Relaxed point defects in Tm3Al4 (Cmcm)

Each is one defect in a periodic cell, named by the atoms that it adds and removes. Nearby atoms may have rearranged, and its site needn't be the most stable one. Unless it was free, the lattice is the bulk crystal's, which may come from another functional.

One interstitial H atom (Al24HTm18), relaxed in r2SCAN with the lattice free:
43
Lattice="0 0.0004 -13.7678 6.313 -5.4215 13.7679 -6.313 -5.4215 13.7679" pbc="T T T"
Tm -0.007 -0.035 -10.305
Tm -0.028 -3.152 -5.466
Al 2.085 -2.358 -3.421
Al -2.052 -2.296 -3.421
Tm -0.027 -3.153 -1.375
Al -2.125 -5.412 0.012
Al 2.085 -5.412 0.013
Al 6.296 -5.412 0.012
Al -4.228 -4.583 1.344
Al -0.025 -4.602 1.367
Al 4.196 -4.602 1.367
Tm -2.139 -2.288 1.415
Tm 2.085 -2.294 1.461
Tm -2.135 -5.457 3.463
Tm 2.085 -5.458 3.464
Al -0.045 -3.074 3.463
Tm -2.139 -2.287 5.512
Tm 2.085 -2.294 5.466
Al -4.228 -4.583 5.582
Al -0.025 -4.601 5.56
Al 4.196 -4.601 5.56
Al -2.126 -5.411 6.915
Al 2.085 -5.409 6.915
Al 6.297 -5.411 6.915
Al -4.228 -6.342 8.182
Al -0.024 -6.258 8.245
Al 4.195 -6.258 8.245
Tm -2.114 -8.573 8.302
Tm 2.085 -8.612 8.414
Al -0.09 -7.718 10.347
Tm -2.207 -5.362 10.347
Tm 2.085 -5.394 10.347
H -4.228 -4.338 10.345
Tm 2.085 -8.614 12.277
Tm -2.115 -8.574 12.392
Al -0.023 -6.26 12.449
Al 4.194 -6.26 12.449
Al -4.228 -6.343 12.513
Tm -0.003 -7.709 15.183
Al -2.097 -8.495 17.231
Al 2.085 -8.502 17.232
Tm -0.003 -7.709 19.28
Tm 0.065 -10.784 24.115
